Relaxed structures: Y2PdAs2

Films of Y2PdAs2 with (10-10) faces were cut to different thicknesses. Each has the bulk's composition, and bare surfaces. Indices refer to the conventional cell of the ordered crystal (P63mc). The in-plane lattice was held at the bulk's, and all atoms relaxed.

Y2PdAs2 (P63mc), relaxed in r2SCAN+D3(BJ):
{"group": "P6_3mc", "cell": {"a": 4.24, "c": 13.893}, "sites": [["As", "2a", 0, 0, 0.3885], ["As", "2b", "1/3", "2/3", 0.645], ["Pd", "2a", 0, 0, 0.1213], ["Y", "2b", "1/3", "2/3", 0.0004], ["Y", "2b", "1/3", "2/3", 0.2688]]}

The (10-10) surface of Y2PdAs2 (P63mc), 3.7 Å film, relaxed in r2SCAN:
10
Lattice="4.2542 0 0 0 14.0542 0 0 0 15.4512" pbc="T T F"
As 0 11.68 4.933
Pd 2.127 12.059 5.948
Y 0 0.144 6.181
As 2.127 1.858 6.977
Y 0 10.463 7.431
Y 0 3.435 8.02
As 2.127 8.885 8.474
Y 0 7.171 9.27
Pd 2.127 5.032 9.503
As 0 4.653 10.518

The (10-10) surface of Y2PdAs2 (P63mc), 3.7 Å film, relaxed in PBEsol:
10
Lattice="4.2462 0 0 0 13.5535 0 0 0 15.4512" pbc="T T F"
As 0 11.055 5.104
Y 0 0.158 5.988
Pd 2.123 11.594 6.058
As 2.123 1.872 6.727
Y 0 3.458 7.723
Y 0 10.235 7.729
As 2.123 8.649 8.724
Pd 2.123 4.817 9.394
Y 0 6.934 9.463
As 0 4.278 10.347

The (10-10) surface of Y2PdAs2 (P63mc), 3.7 Å film, relaxed in r2SCAN+D3(BJ):
10
Lattice="4.2401 0 0 0 13.8963 0 0 0 15.4512" pbc="T T F"
As 0 11.463 4.978
Pd 2.12 11.907 5.977
Y 0 0.152 6.09
As 2.12 1.878 6.858
Y 0 10.397 7.542
Y 0 3.449 7.909
As 2.12 8.826 8.593
Y 0 7.1 9.361
Pd 2.12 4.959 9.474
As 0 4.515 10.473

The (10-10) surface of Y2PdAs2 (P63mc), 7.4 Å film, relaxed in r2SCAN:
20
Lattice="4.2542 0 0 0 14.0542 0 0 0 19.128" pbc="T T F"
Y 0 3.711 6.649
As 0 10.981 6.714
As 2.127 1.762 6.937
Y 0 7.832 7.02
Pd 2.127 11.654 7.69
Pd 2.127 5.861 7.817
Y 0 13.9 7.91
As 2.127 8.341 8.76
As 0 5.181 9.038
Y 2.127 3.184 9.552
Y 0 10.211 9.576
As 2.127 12.208 10.09
As 0 1.314 10.368
Y 2.127 6.873 11.218
Pd 0 12.888 11.311
Pd 0 4.627 11.438
Y 2.127 0.805 12.108
As 0 8.789 12.191
As 2.127 3.954 12.414
Y 2.127 10.738 12.479

The (10-10) surface of Y2PdAs2 (P63mc), 7.4 Å film, relaxed in PBEsol:
20
Lattice="4.2462 0 0 0 13.5535 0 0 0 19.128" pbc="T T F"
Y 0 3.577 6.669
As 0 10.589 6.702
As 2.123 1.647 6.979
Y 0 7.596 6.956
Pd 2.123 11.067 7.739
Pd 2.123 5.677 7.834
Y 0 13.354 8.028
As 2.123 8.166 8.641
As 0 5.075 9.048
Y 2.123 3.08 9.496
Y 0 9.857 9.632
As 2.123 11.852 10.08
As 0 1.389 10.487
Y 2.123 6.578 11.1
Pd 0 12.453 11.294
Pd 0 4.29 11.389
As 0 8.424 12.149
Y 2.123 0.82 12.172
As 2.123 3.812 12.426
Y 2.123 10.354 12.459

The (10-10) surface of Y2PdAs2 (P63mc), 7.4 Å film, relaxed in r2SCAN+D3(BJ):
20
Lattice="4.2401 0 0 0 13.8963 0 0 0 19.128" pbc="T T F"
Y 0 3.68 6.638
As 0 10.852 6.71
As 2.12 1.729 6.937
Y 0 7.766 6.995
Pd 2.12 11.496 7.703
Pd 2.12 5.799 7.804
Y 0 13.735 7.921
As 2.12 8.262 8.748
As 0 5.133 9.035
Y 2.12 3.142 9.534
Y 0 10.09 9.594
As 2.12 12.081 10.093
As 0 1.313 10.38
Y 2.12 6.786 11.207
Pd 0 12.748 11.324
Pd 0 4.548 11.425
Y 2.12 0.818 12.133
As 0 8.677 12.191
As 2.12 3.904 12.418
Y 2.12 10.628 12.49

The (10-10) surface of Y2PdAs2 (P63mc), 11.0 Å film, relaxed in r2SCAN:
30
Lattice="4.2542 0 0 0 14.0542 0 0 0 22.8048" pbc="T T F"
As 0 12.144 6.617
Y 0 3.311 6.814
Y 0 6.96 6.809
Pd 2.127 5.139 7.455
Pd 2.127 12.166 7.612
As 2.127 1.715 7.789
As 2.127 8.553 7.783
Y 0 0.033 8.856
Y 0 10.228 8.88
As 0 5.13 9.028
As 2.127 12.137 10.072
Y 2.127 3.243 10.244
Y 2.127 7.025 10.229
Pd 0 12.195 11.323
As 0 1.606 11.396
As 0 8.633 11.409
Pd 0 5.168 11.482
Y 2.127 10.27 12.561
Y 2.127 14.052 12.576
As 2.127 5.11 12.733
As 0 12.157 13.777
Y 0 3.201 13.925
Y 0 7.06 13.949
As 2.127 1.526 15.021
As 2.127 8.742 15.016
Pd 2.127 5.139 15.193
Pd 2.127 12.166 15.35
Y 0 10.338 15.991
Y 0 13.988 15.996
As 0 5.117 16.188

The (10-10) surface of Y2PdAs2 (P63mc), 11.0 Å film, relaxed in PBEsol:
30
Lattice="4.2462 0 0 0 13.5535 0 0 0 22.8048" pbc="T T F"
As 0 11.111 6.577
Y 0 7.018 6.785
Y 0 3.316 6.854
As 2.123 1.621 7.639
Pd 2.123 5.25 7.555
Pd 2.123 11.155 7.685
As 2.123 8.545 7.828
Y 0 13.391 8.54
As 0 5.062 9.03
Y 0 9.822 9.371
Y 2.123 3.173 10.132
Y 2.123 6.886 10.188
As 2.123 11.627 10.157
As 0 1.38 11.106
Pd 0 12.164 11.302
Pd 0 5.387 11.503
As 0 8.156 11.698
Y 2.123 0.109 12.617
As 2.123 4.85 12.648
Y 2.123 9.949 12.673
Y 0 3.045 13.434
As 0 11.839 13.775
Y 0 6.614 14.265
As 2.123 1.768 14.977
Pd 2.123 4.378 15.12
As 2.123 8.398 15.166
Pd 2.123 12.026 15.25
Y 0 0.241 16.02
Y 0 10.092 15.951
As 0 4.335 16.227

The (10-10) surface of Y2PdAs2 (P63mc), 11.0 Å film, relaxed in r2SCAN+D3(BJ):
30
Lattice="4.2401 0 0 0 13.8963 0 0 0 22.8048" pbc="T T F"
As 0 12.003 6.62
Y 0 3.259 6.8
Y 0 6.898 6.795
Pd 2.12 5.084 7.451
Pd 2.12 12.021 7.624
As 2.12 1.678 7.787
As 2.12 8.473 7.788
Y 0 0.029 8.876
Y 0 10.116 8.905
As 0 5.075 9.017
As 2.12 12.005 10.086
Y 2.12 3.205 10.23
Y 2.12 6.95 10.223
Pd 0 12.057 11.337
As 0 1.59 11.393
As 0 8.538 11.412
Pd 0 5.109 11.468
Y 2.12 0.002 12.582
Y 2.12 10.153 12.575
As 2.12 5.057 12.719
As 0 12.023 13.788
Y 0 3.168 13.9
Y 0 6.977 13.929
As 2.12 1.525 15.017
As 2.12 8.626 15.017
Pd 2.12 5.072 15.181
Pd 2.12 12.033 15.354
Y 0 10.207 16.004
Y 0 13.846 16.01
As 0 5.055 16.185

The (10-10) surface of Y2PdAs2 (P63mc), 14.7 Å film, relaxed in r2SCAN:
40
Lattice="4.2542 0 0 0 14.0542 0 0 0 26.4816" pbc="T T F"
As 0 12.139 6.628
Y 0 6.95 6.748
Y 0 3.307 6.827
Pd 2.127 5.169 7.415
Pd 2.127 12.149 7.62
As 2.127 8.565 7.723
As 2.127 1.708 7.816
Y 0 0.028 8.865
Y 0 10.218 8.865
As 0 5.128 9.004
Y 2.127 7.047 10.139
As 2.127 12.108 10.08
Y 2.127 3.299 10.252
Pd 0 12.136 11.334
As 0 1.61 11.391
As 0 8.558 11.439
Pd 0 5.426 11.471
Y 2.127 14.028 12.505
As 2.127 5.006 12.697
Y 2.127 10.235 12.653
Y 0 3.208 13.828
As 0 12.033 13.784
Y 0 7.001 13.976
As 2.127 1.53 15.043
Pd 2.127 12.453 15.011
Pd 2.127 5.109 15.147
As 2.127 8.637 15.091
Y 0 10.326 16.23
Y 0 0.02 16.342
As 0 5.081 16.402
As 2.127 12.155 17.478
Y 2.127 3.191 17.617
Y 2.127 7.055 17.616
As 0 8.736 18.666
As 0 1.538 18.758
Pd 0 5.122 18.861
Pd 0 12.196 19.066
Y 2.127 10.334 19.655
Y 2.127 13.977 19.734
As 2.127 5.112 19.853

The (10-10) surface of Y2PdAs2 (P63mc), 14.7 Å film, relaxed in PBEsol:
40
Lattice="4.2462 0 0 0 13.5535 0 0 0 26.4816" pbc="T T F"
As 0 11.577 6.62
Y 0 6.832 6.765
Y 0 3.192 6.854
Pd 2.123 5.077 7.507
Pd 2.123 11.18 7.629
As 2.123 8.53 7.654
As 2.123 1.608 7.763
Y 0 13.493 8.809
As 0 5.007 9.009
Y 0 9.828 9.163
Y 2.123 6.845 10.07
As 2.123 11.664 10.114
Y 2.123 3.19 10.213
As 0 1.531 11.304
Pd 0 11.84 11.383
Pd 0 5.394 11.48
As 0 8.167 11.511
Y 2.123 0.021 12.459
As 2.123 4.792 12.653
Y 2.123 9.886 12.714
Y 0 3.11 13.768
As 0 11.569 13.829
Y 0 6.798 14.023
As 2.123 1.39 14.97
Pd 2.123 12.171 15.002
Pd 2.123 5.063 15.098
As 2.123 8.308 15.178
Y 0 9.966 16.269
Y 0 0.068 16.412
As 0 4.887 16.367
Y 2.123 3.052 17.319
As 2.123 11.784 17.473
Y 2.123 6.716 17.673
As 0 8.385 18.719
As 0 1.753 18.827
Pd 0 4.403 18.853
Pd 0 11.854 18.975
Y 2.123 9.969 19.628
Y 2.123 0.056 19.717
As 2.123 4.801 19.861

The (10-10) surface of Y2PdAs2 (P63mc), 14.7 Å film, relaxed in r2SCAN+D3(BJ):
40
Lattice="4.2401 0 0 0 13.8963 0 0 0 26.4816" pbc="T T F"
As 0 11.999 6.635
Y 0 6.882 6.741
Y 0 3.253 6.828
Pd 2.12 5.112 7.427
Pd 2.12 12.007 7.635
As 2.12 8.483 7.722
As 2.12 1.673 7.826
Y 0 0.023 8.889
Y 0 10.1 8.89
As 0 5.068 9.008
Y 2.12 6.976 10.13
As 2.12 11.968 10.094
Y 2.12 3.265 10.254
Pd 0 11.992 11.349
As 0 1.591 11.391
As 0 8.454 11.446
Pd 0 5.406 11.472
Y 2.12 13.874 12.501
As 2.12 4.945 12.688
Y 2.12 10.116 12.667
Y 0 3.168 13.814
As 0 11.893 13.793
Y 0 6.925 13.98
As 2.12 1.505 15.035
Pd 2.12 12.354 15.01
Pd 2.12 5.043 15.133
As 2.12 8.539 15.091
Y 0 10.213 16.227
Y 0 0.028 16.352
As 0 5.02 16.388
As 2.12 12.016 17.474
Y 2.12 3.152 17.592
Y 2.12 6.971 17.592
As 0 8.621 18.656
As 0 1.535 18.76
Pd 0 5.059 18.846
Pd 0 12.06 19.055
Y 2.12 10.202 19.653
Y 2.12 13.831 19.74
As 2.12 5.051 19.846
